Relaxed structures from a DFT study of CH3CCH2 adsorbed on Al-terminated θ-CuAl2(001)

They can include metastable forms and reference structures, such as a clean host or a free molecule. Learned potentials proposed many of the starting structures, and made any amorphous part.

A slab (Al64C3Cu24H5), relaxed in rev-vdW-DF2 with the first 48 atoms held:
96
Lattice="12.0884 0 0 0 12.0884 0 0 0 25" pbc="T T F"
Al 3.979 0.957 6
Al 10.023 0.957 6
Al 0.957 2.065 6
Al 7.001 2.065 6
Al 5.088 3.979 6
Al 11.132 3.979 6
Al 2.065 5.088 6
Al 8.11 5.088 6
Al 3.979 7.001 6
Al 10.023 7.001 6
Al 0.957 8.11 6
Al 7.001 8.11 6
Al 5.088 10.023 6
Al 11.132 10.023 6
Al 2.065 11.132 6
Al 8.11 11.132 6
Cu 0 0 7.218
Cu 6.044 0 7.218
Cu 3.022 3.022 7.218
Cu 9.066 3.022 7.218
Cu 0 6.044 7.218
Cu 6.044 6.044 7.218
Cu 3.022 9.066 7.218
Cu 9.066 9.066 7.218
Al 2.065 0.957 8.435
Al 8.11 0.957 8.435
Al 5.088 2.065 8.435
Al 11.132 2.065 8.435
Al 0.957 3.979 8.435
Al 7.001 3.979 8.435
Al 3.979 5.088 8.435
Al 10.023 5.088 8.435
Al 2.065 7.001 8.435
Al 8.11 7.001 8.435
Al 5.088 8.11 8.435
Al 11.132 8.11 8.435
Al 0.957 10.023 8.435
Al 7.001 10.023 8.435
Al 3.979 11.132 8.435
Al 10.023 11.132 8.435
Cu 0 0 9.653
Cu 6.044 0 9.653
Cu 3.022 3.022 9.653
Cu 9.066 3.022 9.653
Cu 0 6.044 9.653
Cu 6.044 6.044 9.653
Cu 3.022 9.066 9.653
Cu 9.066 9.066 9.653
Al 3.977 0.93 10.815
Al 9.988 0.922 10.844
Al 7.021 2.048 10.819
Al 0.96 2.08 10.818
Al 5.12 3.955 10.816
Al 11.146 3.982 10.818
Al 2.086 5.108 10.802
Al 8.116 5.096 10.817
Al 3.988 7.01 10.848
Al 9.997 6.998 10.815
Al 0.933 8.142 10.816
Al 6.991 8.129 10.81
Al 5.107 10.013 10.81
Al 11.115 10.043 10.819
Al 2.074 11.138 10.817
Al 8.091 11.113 10.937
Cu 12.083 0.024 12.13
Cu 3.048 3.002 12.12
Cu 9.091 3.016 12.13
Cu 6.036 6.042 12.127
Cu 12.069 6.07 12.12
Cu 3.02 9.057 12.127
Cu 9.043 9.078 12.115
Cu 6.056 12.065 12.115
Al 11.259 2.193 13.042
Al 2.14 0.888 13.09
Al 5.14 2.072 13.102
Al 1.01 4.032 13.133
Al 6.992 3.952 13.111
Al 3.94 5.106 13.092
Al 9.955 5.162 13.091
Al 2.086 6.961 13.092
Al 8.089 7.023 13.135
Al 5.214 8.236 13.068
Al 11.138 8.162 13.102
Al 0.93 10.014 13.11
Al 4.001 11.11 13.136
Al 8.055 1.037 13.201
Al 10.104 11.077 13.2
Al 7.057 10.078 13.456
C 8.929 11.95 14.598
C 7.896 10.917 15.073
H 10.391 1.326 15.389
C 9.649 0.582 15.741
H 8.366 10.129 15.697
H 7.108 11.386 15.698
H 8.936 1.123 16.389
H 10.194 11.957 16.387

A slab (Al64C3Cu24H5), relaxed in rev-vdW-DF2 with the first 48 atoms held:
96
Lattice="12.0884 0 0 0 12.0884 0 0 0 25" pbc="T T F"
Al 3.979 0.957 6
Al 10.023 0.957 6
Al 0.957 2.065 6
Al 7.001 2.065 6
Al 5.088 3.979 6
Al 11.132 3.979 6
Al 2.065 5.088 6
Al 8.11 5.088 6
Al 3.979 7.001 6
Al 10.023 7.001 6
Al 0.957 8.11 6
Al 7.001 8.11 6
Al 5.088 10.023 6
Al 11.132 10.023 6
Al 2.065 11.132 6
Al 8.11 11.132 6
Cu 0 0 7.218
Cu 6.044 0 7.218
Cu 3.022 3.022 7.218
Cu 9.066 3.022 7.218
Cu 0 6.044 7.218
Cu 6.044 6.044 7.218
Cu 3.022 9.066 7.218
Cu 9.066 9.066 7.218
Al 2.065 0.957 8.435
Al 8.11 0.957 8.435
Al 5.088 2.065 8.435
Al 11.132 2.065 8.435
Al 0.957 3.979 8.435
Al 7.001 3.979 8.435
Al 3.979 5.088 8.435
Al 10.023 5.088 8.435
Al 2.065 7.001 8.435
Al 8.11 7.001 8.435
Al 5.088 8.11 8.435
Al 11.132 8.11 8.435
Al 0.957 10.023 8.435
Al 7.001 10.023 8.435
Al 3.979 11.132 8.435
Al 10.023 11.132 8.435
Cu 0 0 9.653
Cu 6.044 0 9.653
Cu 3.022 3.022 9.653
Cu 9.066 3.022 9.653
Cu 0 6.044 9.653
Cu 6.044 6.044 9.653
Cu 3.022 9.066 9.653
Cu 9.066 9.066 9.653
Al 3.969 0.925 10.817
Al 10.015 0.933 10.785
Al 0.939 2.091 10.787
Al 5.112 3.95 10.802
Al 11.131 3.966 10.803
Al 2.068 5.086 10.826
Al 8.139 5.102 10.808
Al 3.958 6.994 10.827
Al 10.048 7.015 10.823
Al 6.985 8.14 10.802
Al 5.084 10.021 10.824
Al 2.057 11.115 10.816
Al 8.132 11.119 10.798
Al 7.013 2.043 10.878
Al 0.906 8.141 10.871
Al 11.122 10.036 10.897
Cu 0.004 0.047 12.054
Cu 3.015 3.003 12.113
Cu 9.042 2.964 12.143
Cu 12.08 6.034 12.131
Cu 6.037 6.053 12.109
Cu 9.105 9.059 12.131
Cu 2.965 9.056 12.166
Cu 6.086 12.086 12.154
Al 8.398 0.656 13.07
Al 2.084 0.928 13.082
Al 11.123 2.043 13.136
Al 5.109 2.094 13.108
Al 0.905 3.906 13.102
Al 6.951 3.959 13.104
Al 9.967 5.029 13.094
Al 3.994 5.056 13.122
Al 2.135 6.884 13.08
Al 8.083 6.962 13.078
Al 5.13 8.168 13.094
Al 7.019 10 13.13
Al 3.959 11.16 13.114
Al 1.013 10.176 13.241
Al 10.742 7.661 13.452
Al 10.335 10.889 13.482
C 11.727 10.03 14.727
C 11.354 8.589 15.105
H 0.114 8.044 15.568
H 0.254 11.924 15.688
H 10.535 8.579 15.855
C 0.005 10.88 15.95
H 0.87 10.462 16.496
H 11.251 10.912 16.666
